Relaxed structures from a DFT study of H2 adsorbed on Al-terminated RuAl(100) precovered with 14.9 F per nm²

They can include metastable forms and reference structures, such as a clean host or a free molecule. Learned potentials proposed many of the starting structures, and made any amorphous part.

A slab (Al48F16H2Ru36), relaxed in rev-vdW-DF2 with the first 48 atoms held:
102
Lattice="10.7907 0 0 -4.1503 9.9606 0 0 0 27.5" pbc="T T F"
Al 0 0 6
Al 4.15 0.83 6
Al 8.3 1.66 6
Al 1.66 2.49 6
Al 5.81 3.32 6
Al -0.83 4.15 6
Al 3.32 4.98 6
Al 7.471 5.81 6
Al 0.83 6.64 6
Al 4.98 7.471 6
Al -1.66 8.3 6
Al 2.49 9.131 6
Ru 2.075 0.415 7.496
Ru 6.225 1.245 7.496
Ru -0.415 2.075 7.496
Ru 3.735 2.905 7.496
Ru 7.886 3.735 7.496
Ru 1.245 4.565 7.496
Ru 5.395 5.395 7.496
Ru -1.245 6.225 7.496
Ru 2.905 7.056 7.496
Ru 7.055 7.886 7.496
Ru 0.415 8.716 7.496
Ru 4.565 9.546 7.496
Al 0 0 8.993
Al 4.15 0.83 8.993
Al 8.3 1.66 8.993
Al 1.66 2.49 8.993
Al 5.81 3.32 8.993
Al -0.83 4.15 8.993
Al 3.32 4.98 8.993
Al 7.471 5.81 8.993
Al 0.83 6.64 8.993
Al 4.98 7.471 8.993
Al -1.66 8.3 8.993
Al 2.49 9.131 8.993
Ru 2.075 0.415 10.489
Ru 6.225 1.245 10.489
Ru -0.415 2.075 10.489
Ru 3.735 2.905 10.489
Ru 7.886 3.735 10.489
Ru 1.245 4.565 10.489
Ru 5.395 5.395 10.489
Ru -1.245 6.225 10.489
Ru 2.905 7.056 10.489
Ru 7.055 7.886 10.489
Ru 0.415 8.716 10.489
Ru 4.565 9.546 10.489
Al 5.815 3.267 11.925
Al 3.292 5.024 11.909
Al -1.622 8.357 11.923
Al 6.622 9.931 11.905
Al 4.087 0.89 12.04
Al 8.334 1.644 11.995
Al 1.694 2.515 11.953
Al -0.834 4.146 12.027
Al 7.409 5.78 11.983
Al 0.813 6.645 12.003
Al 5.04 7.406 12.043
Al 2.522 9.117 11.991
Ru 0.405 8.746 13.447
Ru 1.874 0.434 13.549
Ru 6.225 1.229 13.457
Ru -0.292 1.992 13.475
Ru 3.726 3.111 13.53
Ru 7.841 3.7 13.48
Ru 1.277 4.585 13.481
Ru 5.299 5.175 13.514
Ru -1.379 6.305 13.451
Ru 2.953 7.041 13.493
Ru 7.239 7.94 13.468
Ru 4.642 9.495 13.466
Al 4.134 0.93 14.941
Al -0.895 4.199 14.934
Al 2.493 9.118 14.872
Al 8.409 1.62 14.974
Al 0.694 6.726 14.966
Al 5.153 7.276 15.137
Al 1.573 2.785 15.349
Al 7.358 5.357 15.3
Al -1.452 8.565 15.334
Al 6.023 2.91 15.368
Al 3.043 5.297 15.415
Al 0.146 0.108 15.681
F 5.44 8.796 16.1
F 6.698 6.736 16.161
F 9.629 1.196 16.325
F 4.747 2.058 16.305
F 0.165 3.623 16.286
F -1.974 4.968 16.297
F -0.592 7.269 16.252
F -0.517 9.822 16.312
F 7.34 2.072 16.366
F 2.759 3.791 16.401
F 6.228 4.329 16.418
F 1.668 6.123 16.364
F 4.213 6.278 16.397
F 1.323 1.402 16.48
F -2.849 8.883 16.477
F 2.52 9.091 16.552
H 4.032 8.609 18.693
H 4.554 8.391 19.187

A slab (Al48F16H2Ru36), relaxed in rev-vdW-DF2 with the first 48 atoms held:
102
Lattice="10.7907 0 0 -4.1503 9.9606 0 0 0 27.5" pbc="T T F"
Al 0 0 6
Al 4.15 0.83 6
Al 8.3 1.66 6
Al 1.66 2.49 6
Al 5.81 3.32 6
Al -0.83 4.15 6
Al 3.32 4.98 6
Al 7.471 5.81 6
Al 0.83 6.64 6
Al 4.98 7.471 6
Al -1.66 8.3 6
Al 2.49 9.131 6
Ru 2.075 0.415 7.496
Ru 6.225 1.245 7.496
Ru -0.415 2.075 7.496
Ru 3.735 2.905 7.496
Ru 7.886 3.735 7.496
Ru 1.245 4.565 7.496
Ru 5.395 5.395 7.496
Ru -1.245 6.225 7.496
Ru 2.905 7.056 7.496
Ru 7.055 7.886 7.496
Ru 0.415 8.716 7.496
Ru 4.565 9.546 7.496
Al 0 0 8.993
Al 4.15 0.83 8.993
Al 8.3 1.66 8.993
Al 1.66 2.49 8.993
Al 5.81 3.32 8.993
Al -0.83 4.15 8.993
Al 3.32 4.98 8.993
Al 7.471 5.81 8.993
Al 0.83 6.64 8.993
Al 4.98 7.471 8.993
Al -1.66 8.3 8.993
Al 2.49 9.131 8.993
Ru 2.075 0.415 10.489
Ru 6.225 1.245 10.489
Ru -0.415 2.075 10.489
Ru 3.735 2.905 10.489
Ru 7.886 3.735 10.489
Ru 1.245 4.565 10.489
Ru 5.395 5.395 10.489
Ru -1.245 6.225 10.489
Ru 2.905 7.056 10.489
Ru 7.055 7.886 10.489
Ru 0.415 8.716 10.489
Ru 4.565 9.546 10.489
Al -0.835 4.148 11.892
Al -0.005 0.009 11.989
Al 4.176 0.842 11.963
Al 8.333 1.626 11.998
Al 1.657 2.551 11.963
Al 5.876 3.284 11.995
Al 3.259 5.021 11.985
Al 7.477 5.771 11.973
Al 0.793 6.711 11.995
Al 4.94 7.426 11.968
Al -1.626 8.289 12.038
Al 2.487 9.113 11.954
Ru 2.069 0.492 13.402
Ru 3.741 2.957 13.391
Ru 5.386 5.351 13.423
Ru 7.015 7.815 13.426
Ru 4.573 9.454 13.446
Ru 6.293 1.181 13.468
Ru -0.365 2.17 13.479
Ru 8.016 3.7 13.493
Ru 1.084 4.655 13.499
Ru -1.26 6.112 13.514
Ru 2.831 7.075 13.505
Ru 0.474 8.854 13.586
Al 5.805 3.24 14.927
Al 3.278 4.992 14.945
Al -1.738 8.359 14.932
Al -4.096 9.91 14.911
Al 4.103 1 15.008
Al 8.473 1.476 15.196
Al 1.79 2.632 15.194
Al 7.337 5.619 15.228
Al 4.979 7.199 15.213
Al 0.644 6.966 15.349
Al 2.696 9.004 15.31
Al -0.82 4.175 15.648
F -2.944 9.138 16.131
F 9.833 0.625 16.229
F 2.677 1.34 16.192
F 5.097 2.051 16.178
F 2.688 3.886 16.247
F 6.414 4.284 16.249
F 7.21 0.597 16.251
F 8.736 2.887 16.313
F 4.069 5.934 16.267
F 6.467 6.849 16.277
F -0.799 7.73 16.334
F 4.217 8.398 16.296
F 0.399 2.97 16.355
F -2.067 5.334 16.396
F 0.41 5.471 16.358
F 1.733 7.95 16.48
H 4.631 0.388 18.419
H 0.293 9.623 18.367

A slab (Al48F16H2Ru36), relaxed in rev-vdW-DF2 with the first 48 atoms held:
102
Lattice="10.7907 0 0 -4.1503 9.9606 0 0 0 27.5" pbc="T T F"
Al 0 0 6
Al 4.15 0.83 6
Al 8.3 1.66 6
Al 1.66 2.49 6
Al 5.81 3.32 6
Al -0.83 4.15 6
Al 3.32 4.98 6
Al 7.471 5.81 6
Al 0.83 6.64 6
Al 4.98 7.471 6
Al -1.66 8.3 6
Al 2.49 9.131 6
Ru 2.075 0.415 7.496
Ru 6.225 1.245 7.496
Ru -0.415 2.075 7.496
Ru 3.735 2.905 7.496
Ru 7.886 3.735 7.496
Ru 1.245 4.565 7.496
Ru 5.395 5.395 7.496
Ru -1.245 6.225 7.496
Ru 2.905 7.056 7.496
Ru 7.055 7.886 7.496
Ru 0.415 8.716 7.496
Ru 4.565 9.546 7.496
Al 0 0 8.993
Al 4.15 0.83 8.993
Al 8.3 1.66 8.993
Al 1.66 2.49 8.993
Al 5.81 3.32 8.993
Al -0.83 4.15 8.993
Al 3.32 4.98 8.993
Al 7.471 5.81 8.993
Al 0.83 6.64 8.993
Al 4.98 7.471 8.993
Al -1.66 8.3 8.993
Al 2.49 9.131 8.993
Ru 2.075 0.415 10.489
Ru 6.225 1.245 10.489
Ru -0.415 2.075 10.489
Ru 3.735 2.905 10.489
Ru 7.886 3.735 10.489
Ru 1.245 4.565 10.489
Ru 5.395 5.395 10.489
Ru -1.245 6.225 10.489
Ru 2.905 7.056 10.489
Ru 7.055 7.886 10.489
Ru 0.415 8.716 10.489
Ru 4.565 9.546 10.489
Al 4.157 0.854 11.892
Al 7.451 5.794 11.894
Al -1.684 8.316 11.907
Al 8.267 1.683 11.994
Al 1.7 2.478 11.982
Al 5.833 3.306 12.014
Al -0.817 4.215 11.971
Al 3.381 4.939 12.008
Al 0.781 6.673 12.022
Al 5.006 7.438 11.982
Al 2.435 9.093 11.972
Al -4.117 9.939 12.035
Ru -0.414 2.141 13.404
Ru 1.269 4.564 13.439
Ru 2.916 7.034 13.439
Ru 4.505 9.519 13.403
Ru 2.219 0.393 13.52
Ru 6.162 1.16 13.465
Ru 3.804 2.803 13.534
Ru 7.941 3.824 13.465
Ru 5.514 5.37 13.536
Ru -1.409 6.327 13.492
Ru 7.129 7.765 13.519
Ru 0.257 8.831 13.493
Al 10.685 0.071 14.902
Al 8.367 1.615 14.895
Al 3.347 4.962 14.87
Al 0.824 6.645 14.927
Al 1.6 2.527 15.019
Al 4.92 7.513 15.018
Al 5.93 3.246 15.249
Al -0.615 4.294 15.203
Al 2.437 8.881 15.202
Al -1.957 8.491 15.415
Al 4.029 0.945 15.696
Al 7.311 5.876 15.683
F 9.497 0.863 16.143
F 5.719 0.198 16.16
F 7.327 2.308 16.166
F 8.658 4.602 16.151
F 0.317 3.115 16.262
F 0.119 5.638 16.252
F 1.483 7.682 16.252
F 3.884 8.475 16.26
F -3.322 9.407 16.319
F 2.487 1.758 16.405
F 4.819 2.425 16.447
F 5.968 6.987 16.403
F 6.264 4.58 16.458
F -2.295 7.063 16.504
F -0.765 9.348 16.5
F 3.275 5.002 16.552
H 4.307 0.488 19.046
H 4.306 1.24 19.035

A slab (Al48F16H2Ru36), relaxed in rev-vdW-DF2 with the first 48 atoms held:
102
Lattice="10.7907 0 0 -4.1503 9.9606 0 0 0 27.5" pbc="T T F"
Al 0 0 6
Al 4.15 0.83 6
Al 8.3 1.66 6
Al 1.66 2.49 6
Al 5.81 3.32 6
Al -0.83 4.15 6
Al 3.32 4.98 6
Al 7.471 5.81 6
Al 0.83 6.64 6
Al 4.98 7.471 6
Al -1.66 8.3 6
Al 2.49 9.131 6
Ru 2.075 0.415 7.496
Ru 6.225 1.245 7.496
Ru -0.415 2.075 7.496
Ru 3.735 2.905 7.496
Ru 7.886 3.735 7.496
Ru 1.245 4.565 7.496
Ru 5.395 5.395 7.496
Ru -1.245 6.225 7.496
Ru 2.905 7.056 7.496
Ru 7.055 7.886 7.496
Ru 0.415 8.716 7.496
Ru 4.565 9.546 7.496
Al 0 0 8.993
Al 4.15 0.83 8.993
Al 8.3 1.66 8.993
Al 1.66 2.49 8.993
Al 5.81 3.32 8.993
Al -0.83 4.15 8.993
Al 3.32 4.98 8.993
Al 7.471 5.81 8.993
Al 0.83 6.64 8.993
Al 4.98 7.471 8.993
Al -1.66 8.3 8.993
Al 2.49 9.131 8.993
Ru 2.075 0.415 10.489
Ru 6.225 1.245 10.489
Ru -0.415 2.075 10.489
Ru 3.735 2.905 10.489
Ru 7.886 3.735 10.489
Ru 1.245 4.565 10.489
Ru 5.395 5.395 10.489
Ru -1.245 6.225 10.489
Ru 2.905 7.056 10.489
Ru 7.055 7.886 10.489
Ru 0.415 8.716 10.489
Ru 4.565 9.546 10.489
Al -0.849 4.135 11.893
Al 0.806 6.658 11.906
Al 2.497 9.155 11.895
Al 10.757 0.022 11.994
Al 4.192 0.818 11.983
Al 8.321 1.645 12.012
Al 1.672 2.556 11.973
Al 5.872 3.279 12.008
Al 3.272 5.012 12.02
Al 7.498 5.777 11.983
Al 4.925 7.434 11.973
Al -1.627 8.278 12.035
Ru 2.077 0.481 13.402
Ru 3.759 2.903 13.438
Ru 5.406 5.373 13.438
Ru 6.996 7.858 13.403
Ru 6.297 1.143 13.539
Ru -0.364 2.165 13.465
Ru 8.008 3.708 13.537
Ru 1.08 4.671 13.492
Ru -1.169 6.105 13.52
Ru 2.746 7.163 13.488
Ru 0.555 8.694 13.521
Ru 4.504 9.465 13.463
Al 5.838 3.302 14.871
Al 3.316 4.984 14.927
Al -1.766 8.371 14.903
Al -4.083 9.916 14.893
Al 4.087 0.871 15.019
Al 7.413 5.849 15.017
Al 1.87 2.638 15.2
Al 4.933 7.215 15.197
Al 8.41 1.586 15.259
Al 0.536 6.84 15.42
Al -0.988 4.217 15.686
Al 2.358 9.26 15.683
F 4.055 8.505 16.126
F -2.954 9.166 16.142
F 9.815 0.65 16.162
F 0.356 2.945 16.155
F 2.798 1.457 16.258
F 2.61 3.979 16.251
F 3.97 6.028 16.251
F 6.376 6.808 16.26
F -0.834 7.749 16.321
F 4.97 0.108 16.409
F 8.462 5.329 16.404
F 7.31 0.757 16.468
F 8.753 2.921 16.463
F 0.199 5.407 16.502
F 1.726 7.705 16.503
F 5.769 3.354 16.552
H 5.992 8.4 18.747
H 5.655 9.071 18.714

A slab (Al48F16Ru36), relaxed in rev-vdW-DF2 with the first 48 atoms held:
100
Lattice="10.7907 0 0 -4.1503 9.9606 0 0 0 27.5" pbc="T T F"
Al 0 0 6
Al 4.15 0.83 6
Al 8.3 1.66 6
Al 1.66 2.49 6
Al 5.81 3.32 6
Al -0.83 4.15 6
Al 3.32 4.98 6
Al 7.471 5.81 6
Al 0.83 6.64 6
Al 4.98 7.471 6
Al -1.66 8.3 6
Al 2.49 9.131 6
Ru 2.075 0.415 7.496
Ru 6.225 1.245 7.496
Ru -0.415 2.075 7.496
Ru 3.735 2.905 7.496
Ru 7.886 3.735 7.496
Ru 1.245 4.565 7.496
Ru 5.395 5.395 7.496
Ru -1.245 6.225 7.496
Ru 2.905 7.056 7.496
Ru 7.055 7.886 7.496
Ru 0.415 8.716 7.496
Ru 4.565 9.546 7.496
Al 0 0 8.993
Al 4.15 0.83 8.993
Al 8.3 1.66 8.993
Al 1.66 2.49 8.993
Al 5.81 3.32 8.993
Al -0.83 4.15 8.993
Al 3.32 4.98 8.993
Al 7.471 5.81 8.993
Al 0.83 6.64 8.993
Al 4.98 7.471 8.993
Al -1.66 8.3 8.993
Al 2.49 9.131 8.993
Ru 2.075 0.415 10.489
Ru 6.225 1.245 10.489
Ru -0.415 2.075 10.489
Ru 3.735 2.905 10.489
Ru 7.886 3.735 10.489
Ru 1.245 4.565 10.489
Ru 5.395 5.395 10.489
Ru -1.245 6.225 10.489
Ru 2.905 7.056 10.489
Ru 7.055 7.886 10.489
Ru 0.415 8.716 10.489
Ru 4.565 9.546 10.489
Al 4.157 0.854 11.892
Al 7.451 5.795 11.894
Al -1.684 8.316 11.905
Al 8.266 1.683 11.995
Al 1.702 2.477 11.983
Al 5.832 3.305 12.011
Al -0.819 4.216 11.973
Al 3.383 4.939 12.008
Al 0.781 6.674 12.022
Al 5.008 7.437 11.984
Al 2.434 9.094 11.973
Al -4.116 9.938 12.035
Ru -0.413 2.141 13.402
Ru 1.269 4.564 13.437
Ru 2.916 7.034 13.437
Ru 4.506 9.519 13.402
Ru 2.217 0.39 13.52
Ru 6.16 1.162 13.467
Ru 3.808 2.803 13.536
Ru 7.935 3.825 13.466
Ru 5.518 5.366 13.537
Ru -1.409 6.33 13.493
Ru 7.132 7.765 13.521
Ru 0.255 8.83 13.493
Al 10.685 0.071 14.902
Al 8.367 1.616 14.894
Al 3.347 4.961 14.869
Al 0.826 6.644 14.926
Al 1.601 2.53 15.017
Al 4.922 7.512 15.016
Al -0.616 4.296 15.2
Al 2.439 8.88 15.199
Al 5.925 3.243 15.262
Al -1.953 8.497 15.421
Al 4.031 0.95 15.688
Al 7.313 5.878 15.686
F 9.496 0.864 16.142
F 5.722 0.199 16.154
F 7.33 2.309 16.168
F 8.658 4.604 16.15
F 1.484 7.683 16.25
F 0.315 3.116 16.259
F 0.119 5.638 16.25
F 3.887 8.474 16.257
F -3.321 9.411 16.32
F 2.489 1.762 16.401
F 5.97 6.989 16.402
F 4.822 2.417 16.465
F 6.265 4.582 16.462
F -2.292 7.066 16.505
F -0.762 9.359 16.505
F 3.277 5.008 16.55
